Relaxed structures from a DFT study of NMe3 adsorbed on fluorinated α-Al2O3(0001), with 15.3 bridging F per nm²

They can include metastable forms and reference structures, such as a clean host or a free molecule. Learned potentials proposed many of the starting structures, and made any amorphous part.

A slab (Al42C3F42H9NO42), relaxed in r2SCAN+rVV10 with the first 28 atoms held:
139
Lattice="12.5758 0 0 -6.2879 10.891 0 0 0 27" pbc="T T F"
F 10.91 0.639 5
F 1.387 1.123 5.001
F 3.873 1.349 5.001
F 6.419 2.195 5.001
F 9.472 2.679 5
F -0.618 2.905 5
F 1.928 3.751 5
F 4.981 4.235 5
F 7.466 4.461 5
F -2.563 5.307 5
F 0.489 5.791 5
F 2.975 6.017 5
F 5.521 6.863 5
F -4.002 7.347 5
F -1.516 7.573 5
F 1.03 8.419 5.001
F 4.082 8.903 5
F 6.568 9.129 5
F -3.462 9.975 5
F -0.409 10.459 5
F 2.077 10.684 5
Al 5.391 1.038 5.824
Al 0.899 2.593 5.824
Al 8.984 4.149 5.824
Al 4.492 5.705 5.824
Al 0.001 7.261 5.824
Al -4.49 8.817 5.824
Al 3.594 10.373 5.824
Al 2.696 0.519 6.152
Al 10.778 2.074 6.153
Al 6.291 3.63 6.154
Al 1.797 5.186 6.151
Al -2.694 6.742 6.151
Al 5.39 8.299 6.151
Al 0.899 9.856 6.154
O 4.279 0.077 7.064
O 6.779 0.557 7.071
O 9.604 0.924 7.071
O -0.21 1.632 7.064
O 2.288 2.113 7.066
O 5.114 2.481 7.066
O 7.874 3.187 7.071
O 10.372 3.667 7.066
O 0.623 4.036 7.065
O 3.381 4.745 7.065
O 5.879 5.225 7.064
O 8.708 5.592 7.064
O -1.11 6.299 7.065
O 1.388 6.778 7.065
O 4.214 7.148 7.065
O 6.975 7.856 7.065
O -3.103 8.336 7.065
O -0.277 8.702 7.065
O 2.482 9.412 7.066
O 4.982 9.89 7.064
O -4.767 10.259 7.066
Al 0 0 7.878
Al 8.085 1.556 7.908
Al 3.595 3.113 7.879
Al -0.897 4.666 7.879
Al 7.188 6.223 7.877
Al 2.694 7.78 7.878
Al -1.796 9.337 7.878
Al 5.394 1.038 8.427
Al 0.902 2.592 8.423
Al 8.982 4.146 8.427
Al 4.491 5.708 8.423
Al -0.002 7.258 8.423
Al -4.491 8.817 8.425
Al 3.592 10.376 8.427
O 11.198 0.481 9.232
O 1.118 0.961 9.24
O 3.873 1.669 9.242
O -0.618 3.225 9.238
O 2.206 3.594 9.243
O 4.704 4.075 9.238
O 7.46 4.789 9.232
O -2.287 5.148 9.242
O 0.214 5.628 9.243
O 2.972 6.337 9.243
O 5.796 6.711 9.24
O 8.299 7.186 9.242
O -1.522 7.887 9.24
O 1.307 8.259 9.238
O 3.806 8.742 9.242
O 6.567 9.447 9.242
O -3.185 9.817 9.242
O -0.69 10.289 9.233
O 8.363 0.114 9.25
O 6.697 2.037 9.25
O 9.195 2.518 9.25
Al 10.784 2.072 10.147
Al 6.289 3.635 10.147
Al 0.895 9.851 10.147
Al 2.699 0.518 10.161
Al 1.797 5.186 10.162
Al -2.696 6.739 10.161
Al 5.389 8.302 10.161
Al 0.006 0.002 10.472
Al 8.085 1.556 10.542
Al 3.596 3.112 10.474
Al -0.898 4.666 10.474
Al 7.183 6.227 10.471
Al 2.694 7.781 10.474
Al -1.797 9.33 10.472
F 7.008 0.384 11.283
F 9.638 1.21 11.284
F -0.473 1.473 11.304
F 2.572 1.956 11.314
F 5.113 2.804 11.308
F 7.609 3.075 11.283
F -1.923 3.506 11.308
F 0.616 4.355 11.311
F 3.108 4.579 11.312
F 6.148 5.077 11.303
F 8.696 5.909 11.311
F -1.388 6.13 11.314
F 1.668 6.625 11.311
F 4.208 7.473 11.314
F 6.699 7.694 11.311
F -2.825 8.177 11.311
F -0.283 9.009 11.304
F 2.203 9.249 11.308
F 5.262 9.742 11.311
F -4.769 10.579 11.311
F -2.277 10.799 11.311
N 8.082 1.556 13.642
H 6.019 1.223 13.692
H 10.056 2.239 13.741
H 6.505 2.924 13.739
H 8.826 3.51 13.695
H 1.399 10.397 13.739
H 3.115 10.826 13.695
C 8.429 0.221 14.097
C 6.752 1.923 14.096
C 9.065 2.525 14.098
H 8.472 0.153 15.198
H 6.671 1.919 15.197
H 9.1 2.596 15.199

A slab (Al42C3F42H9NO42), relaxed in r2SCAN+rVV10 with the first 28 atoms held:
139
Lattice="12.5758 0 0 -6.2879 10.891 0 0 0 27" pbc="T T F"
F 10.91 0.639 5
F 1.387 1.123 5.001
F 3.873 1.349 5.001
F 6.419 2.195 5.001
F 9.472 2.679 5
F -0.618 2.905 5
F 1.928 3.751 5
F 4.981 4.235 5
F 7.466 4.461 5
F -2.563 5.307 5
F 0.489 5.791 5
F 2.975 6.017 5
F 5.521 6.863 5
F -4.002 7.347 5
F -1.516 7.573 5
F 1.03 8.419 5.001
F 4.082 8.903 5
F 6.568 9.129 5
F -3.462 9.975 5
F -0.409 10.459 5
F 2.077 10.684 5
Al 5.391 1.038 5.824
Al 0.899 2.593 5.824
Al 8.984 4.149 5.824
Al 4.492 5.705 5.824
Al 0.001 7.261 5.824
Al -4.49 8.817 5.824
Al 3.594 10.373 5.824
Al 2.696 0.521 6.154
Al 10.78 2.075 6.151
Al 6.287 3.63 6.154
Al 1.799 5.185 6.153
Al -2.694 6.742 6.151
Al 5.391 8.298 6.151
Al 0.899 9.854 6.152
O 4.279 0.077 7.066
O 6.779 0.555 7.064
O 9.605 0.924 7.065
O -0.213 1.633 7.064
O 2.288 2.113 7.071
O 5.112 2.48 7.071
O 7.875 3.188 7.064
O 10.373 3.668 7.065
O 0.623 4.036 7.066
O 3.382 4.743 7.07
O 5.88 5.223 7.066
O 8.708 5.592 7.065
O -1.11 6.3 7.065
O 1.388 6.781 7.064
O 4.216 7.148 7.064
O 6.975 7.854 7.065
O -3.103 8.335 7.065
O -0.277 8.704 7.066
O 2.484 9.412 7.066
O 4.982 9.892 7.065
O -4.768 10.258 7.065
Al 0.001 0.001 7.878
Al 8.085 1.556 7.878
Al 3.594 3.112 7.908
Al -0.896 4.668 7.879
Al 7.187 6.222 7.878
Al 2.697 7.779 7.877
Al -1.797 9.336 7.879
Al 5.388 1.041 8.427
Al 0.904 2.594 8.427
Al 8.987 4.148 8.423
Al 4.491 5.701 8.426
Al 0 7.264 8.423
Al -4.493 8.814 8.423
Al 3.594 10.372 8.425
O 8.363 0.112 9.242
O 11.188 0.481 9.242
O 1.107 0.954 9.233
O 6.707 2.037 9.232
O 9.203 2.517 9.24
O -0.618 3.224 9.242
O 7.466 4.781 9.237
O -2.285 5.15 9.242
O 0.213 5.631 9.238
O 2.969 6.345 9.233
O 5.798 6.704 9.242
O 8.299 7.184 9.242
O -1.519 7.893 9.243
O 1.305 8.266 9.24
O 3.807 8.742 9.242
O 6.563 9.443 9.24
O -3.184 9.815 9.238
O -0.685 10.298 9.242
O 3.872 1.67 9.25
O 2.207 3.592 9.251
O 4.704 4.074 9.25
Al 2.692 0.516 10.147
Al 6.294 3.628 10.146
Al 1.798 5.191 10.147
Al 10.784 2.074 10.161
Al -2.694 6.742 10.162
Al 5.389 8.295 10.161
Al 0.898 9.857 10.161
Al 8.091 1.558 10.471
Al 3.595 3.112 10.541
Al -0.895 4.668 10.474
Al 7.187 6.222 10.473
Al 2.692 7.783 10.471
Al -1.797 9.337 10.474
Al 6.288 10.886 10.472
F 7.059 0.407 11.311
F 9.603 1.243 11.311
F -0.48 1.464 11.311
F 2.519 1.94 11.285
F 5.148 2.765 11.282
F 7.612 3.029 11.303
F -1.919 3.512 11.313
F 0.622 4.36 11.308
F 3.118 4.629 11.284
F 6.161 5.062 11.307
F 8.701 5.91 11.311
F -1.383 6.135 11.311
F 1.658 6.632 11.304
F 4.205 7.464 11.311
F 6.697 7.686 11.313
F -2.823 8.181 11.311
F -0.283 9.028 11.314
F 2.208 9.25 11.311
F 5.259 9.733 11.311
F -4.774 10.566 11.304
F -2.288 10.804 11.308
N 3.611 3.111 13.646
H 3.237 1.057 13.743
H 4.949 1.505 13.694
H 1.551 2.758 13.707
H 5.578 3.813 13.736
H 2.02 4.464 13.75
H 4.335 5.073 13.698
C 3.973 1.779 14.099
C 2.279 3.466 14.107
C 4.587 4.089 14.098
H 4.021 1.711 15.2
H 2.203 3.461 15.208
H 4.627 4.16 15.2

A slab (Al42C3F42H9NO42), relaxed in r2SCAN+rVV10 with the first 28 atoms held:
139
Lattice="12.5758 0 0 -6.2879 10.891 0 0 0 27" pbc="T T F"
F 10.91 0.639 5
F 1.387 1.123 5.001
F 3.873 1.349 5.001
F 6.419 2.195 5.001
F 9.472 2.679 5
F -0.618 2.905 5
F 1.928 3.751 5
F 4.981 4.235 5
F 7.466 4.461 5
F -2.563 5.307 5
F 0.489 5.791 5
F 2.975 6.017 5
F 5.521 6.863 5
F -4.002 7.347 5
F -1.516 7.573 5
F 1.03 8.419 5.001
F 4.082 8.903 5
F 6.568 9.129 5
F -3.462 9.975 5
F -0.409 10.459 5
F 2.077 10.684 5
Al 5.391 1.038 5.824
Al 0.899 2.593 5.824
Al 8.984 4.149 5.824
Al 4.492 5.705 5.824
Al 0.001 7.261 5.824
Al -4.49 8.817 5.824
Al 3.594 10.373 5.824
Al 2.696 0.519 6.152
Al 10.779 2.074 6.153
Al 6.29 3.63 6.153
Al 1.797 5.186 6.152
Al -2.694 6.742 6.152
Al 5.39 8.298 6.151
Al 0.899 9.856 6.153
O 4.279 0.077 7.065
O 6.779 0.557 7.068
O 9.604 0.924 7.068
O -0.21 1.632 7.065
O 2.288 2.113 7.066
O 5.114 2.481 7.066
O 7.874 3.188 7.068
O 10.372 3.668 7.066
O 0.623 4.036 7.066
O 3.381 4.744 7.066
O 5.879 5.225 7.065
O 8.708 5.592 7.064
O -1.11 6.299 7.066
O 1.388 6.779 7.066
O 4.214 7.148 7.066
O 6.975 7.856 7.065
O -3.103 8.336 7.065
O -0.277 8.702 7.065
O 2.483 9.411 7.066
O 4.982 9.89 7.064
O -4.768 10.259 7.066
Al 0 0 7.878
Al 8.085 1.556 7.899
Al 3.595 3.112 7.88
Al -0.897 4.667 7.879
Al 7.188 6.223 7.878
Al 2.695 7.78 7.879
Al -1.796 9.336 7.879
Al 5.393 1.038 8.426
Al 0.902 2.593 8.424
Al 8.982 4.147 8.426
Al 4.492 5.708 8.424
Al -0.001 7.259 8.424
Al -4.491 8.817 8.425
Al 3.593 10.375 8.426
O 8.363 0.113 9.245
O 11.197 0.481 9.233
O 1.117 0.961 9.241
O 3.872 1.669 9.243
O 6.697 2.037 9.245
O 9.197 2.518 9.245
O -0.619 3.225 9.239
O 2.207 3.594 9.243
O 4.705 4.074 9.24
O 7.461 4.788 9.234
O -2.286 5.148 9.243
O 0.214 5.628 9.243
O 2.972 6.337 9.243
O 5.797 6.71 9.241
O 8.299 7.186 9.242
O -1.521 7.888 9.241
O 1.307 8.26 9.24
O 3.806 8.742 9.243
O 6.566 9.447 9.242
O -3.185 9.817 9.242
O -0.689 10.29 9.234
Al 10.783 2.072 10.149
Al 6.29 3.634 10.149
Al 0.896 9.853 10.15
Al 2.698 0.518 10.162
Al 1.798 5.186 10.162
Al -2.696 6.74 10.162
Al 5.39 8.301 10.162
Al 0.005 0.001 10.473
Al 8.086 1.556 10.521
Al 3.597 3.112 10.475
Al -0.898 4.665 10.475
Al 7.184 6.226 10.473
Al 2.694 7.782 10.475
Al -1.797 9.331 10.473
F 7.02 0.39 11.282
F 9.63 1.216 11.281
F -0.476 1.472 11.305
F 2.571 1.956 11.314
F 5.113 2.803 11.312
F 7.608 3.062 11.282
F -1.924 3.507 11.312
F 0.617 4.355 11.312
F 3.108 4.58 11.312
F 6.152 5.074 11.305
F 8.697 5.909 11.311
F -1.387 6.131 11.314
F 1.667 6.625 11.312
F 4.208 7.472 11.314
F 6.7 7.694 11.311
F -2.825 8.178 11.311
F -0.282 9.013 11.305
F 2.204 9.249 11.312
F 5.261 9.741 11.311
F -4.77 10.578 11.311
F -2.278 10.8 11.311
H 9.538 0.038 13.822
H 6.065 1.077 13.834
N 8.1 1.559 13.761
H 8.701 3.562 13.824
H 10.186 1.684 13.86
H 6.951 3.304 13.875
H 0.875 10.581 13.871
C 7.015 0.711 14.227
C 9.38 1.043 14.219
C 7.912 2.924 14.225
H 6.951 0.687 15.33
H 9.437 0.997 15.321
H 7.932 2.992 15.327
